Relaxed surfaces of CaPtGa2 (Cmcm)

Miller indices refer to the conventional cell with roughly a = 4.2 Å, b = 10.6 Å, c = 7.0 Å. A slab's termination, or an adsorbate's site, needn't be the most stable one. Unless it was free, the lattice is the bulk crystal's, which may come from another functional.

A (010) slab (6 Ca, 12 Ga and 6 Pt atoms), relaxed in r2SCAN:
24
Lattice="4.2576 0 0 0 6.9843 0 0 0 28.9636" pbc="T T F"
Ca 0 5.238 7.644
Ga 2.129 0.424 8.362
Ga 2.129 3.068 8.362
Pt 0 1.746 8.944
Pt 2.129 5.238 9.778
Ga 0 3.861 10.479
Ga 0 6.615 10.479
Ca 2.129 1.746 11.224
Ca 2.129 5.238 12.657
Ga 0 0.385 13.4
Ga 0 3.107 13.4
Pt 2.129 1.746 14.079
Pt 0 5.238 14.884
Ga 2.129 3.877 15.564
Ga 2.129 6.599 15.564
Ca 0 1.746 16.307
Ca 0 5.238 17.74
Ga 2.129 0.369 18.484
Ga 2.129 3.123 18.484
Pt 0 1.746 19.185
Pt 2.129 5.238 20.02
Ga 0 3.916 20.601
Ga 0 6.56 20.601
Ca 2.129 1.746 21.32

A (170) slab (16 Ca, 32 Ga and 16 Pt atoms), relaxed in r2SCAN:
64
Lattice="6.9843 0 0 0 15.7611 0 0 0 26.1748" pbc="T T F"
Ca 1.746 3.746 7.663
Ga 3.872 1.434 7.765
Ga 6.604 1.434 7.765
Pt 5.238 15.095 7.91
Pt 5.238 3.33 8.815
Ca 5.238 12.285 8.892
Ga 0.451 14.498 8.936
Ga 3.041 14.498 8.936
Pt 1.746 1.011 8.98
Ga 3.923 5.536 9.049
Ga 6.554 5.536 9.049
Ca 1.746 7.808 9.026
Ga 0.377 2.822 10.341
Ga 3.115 2.822 10.341
Pt 1.746 5.069 10.326
Pt 5.238 7.367 10.259
Ca 1.746 11.866 10.276
Ca 5.238 0.607 10.438
Ga 3.894 9.581 10.378
Ga 6.583 9.581 10.378
Pt 5.238 11.401 11.647
Ca 1.746 0.126 11.74
Ca 5.238 4.555 11.735
Ga 0.36 6.84 11.726
Ga 3.132 6.84 11.726
Pt 1.746 9.063 11.733
Ga 3.87 13.618 11.697
Ga 6.607 13.618 11.697
Ga 0.381 10.885 13.029
Ga 3.111 10.885 13.029
Ga 3.873 1.872 13.146
Ga 6.604 1.872 13.146
Ca 1.746 4.146 13.055
Ca 5.238 8.611 13.12
Pt 1.746 13.13 13.101
Pt 5.238 15.388 13.074
Pt 5.238 3.694 14.442
Ga 3.852 5.917 14.448
Ga 6.624 5.917 14.448
Ca 1.746 8.202 14.44
Ca 5.238 12.631 14.435
Pt 1.746 1.356 14.528
Ga 0.378 14.901 14.478
Ga 3.114 14.901 14.478
Ca 1.746 12.151 15.737
Ga 0.401 3.176 15.797
Ga 3.091 3.176 15.797
Pt 5.238 7.688 15.849
Ga 3.869 9.935 15.834
Ga 6.607 9.935 15.834
Ca 5.238 0.891 15.899
Pt 1.746 5.391 15.916
Ca 5.238 4.949 17.149
Ga 0.43 7.221 17.126
Ga 3.062 7.221 17.126
Pt 5.238 11.746 17.195
Ga 3.943 14.02 17.239
Ga 6.533 14.02 17.239
Ca 1.746 0.472 17.283
Pt 1.746 9.427 17.36
Pt 1.746 13.424 18.265
Ga 0.38 11.323 18.41
Ga 3.112 11.323 18.41
Ca 5.238 9.011 18.512

A (112) slab (8 Ca, 16 Ga and 8 Pt atoms), relaxed in r2SCAN:
32
Lattice="5.5576 0 0 -2.296 10.519 0 0 0 24.1915" pbc="T T F"
Ga 2.837 0.849 7.494
Ca -0.599 3.411 7.728
Ga -0.729 6.657 7.925
Pt -0.514 9.165 7.986
Ca 2.2 8.436 8.115
Ga 2.5 5.241 8.189
Pt 2.033 2.84 8.768
Ga 0.462 0.6 8.942
Pt 3.52 6.466 10.263
Ga -0.61 8.566 10.36
Ga 3.518 3.891 10.614
Ca 3.204 0.779 10.655
Ga 0.486 2.509 10.798
Ca 0.717 5.588 10.793
Ga 2.146 8.29 11.458
Pt -1.965 10.477 11.501
Pt 1.965 3.435 12.691
Ga 3.411 5.622 12.733
Ga 1.81 0.884 13.393
Ca -0.717 8.324 13.398
Ca 4.65 2.614 13.536
Ga 2.04 10.021 13.577
Ga 0.61 5.346 13.831
Pt 2.037 7.446 13.929
Ga 1.834 2.793 15.25
Pt 0.263 0.553 15.424
Ga 3.057 8.671 16.003
Ca 3.357 5.476 16.076
Pt 0.514 4.747 16.205
Ga 0.729 7.255 16.266
Ca 0.599 10.501 16.464
Ga -0.541 2.544 16.698

A (041) slab (10 Ca, 20 Ga and 10 Pt atoms), relaxed in r2SCAN:
40
Lattice="4.2576 0 0 2.1288 14.8821 0 0 0 26.406" pbc="T T F"
Ga 2.129 13.696 7.811
Pt 4.258 1.317 8.267
Ga 2.129 2.65 8.265
Ca 4.258 4.818 8.295
Ca 4.258 8.847 8.479
Ga 2.13 11.087 8.564
Pt 4.258 12.479 8.653
Ga 2.129 0.114 9.098
Ga 2.129 6.961 9.783
Pt 2.129 9.478 10.59
Ga 2.13 4.44 10.834
Ga 4.257 11.027 10.835
Ca 2.129 13.279 10.808
Ca 4.258 2.144 10.901
Pt 4.258 5.928 10.961
Ga 4.258 8.423 11.611
Ga 2.129 0.411 12.366
Pt 2.129 2.942 12.953
Ga 4.257 4.475 13.115
Ca 2.129 6.722 13.077
Ca 2.128 10.459 13.329
Ga 4.258 12.706 13.291
Pt 2.129 14.239 13.453
Ga 4.258 1.888 14.04
Ga 4.257 8.758 14.795
Pt 4.257 11.254 15.445
Ca 2.128 0.155 15.505
Ca 2.129 3.902 15.598
Ga 4.258 6.154 15.571
Ga 2.128 12.741 15.572
Pt 2.128 7.703 15.816
Ga 2.129 10.221 16.623
Ga 4.257 2.185 17.308
Pt 4.257 4.702 17.753
Ga 2.128 6.095 17.842
Ca 4.257 8.334 17.927
Pt 2.128 0.982 18.139
Ca 4.257 12.363 18.111
Ga 2.128 14.531 18.141
Ga 2.129 3.486 18.595
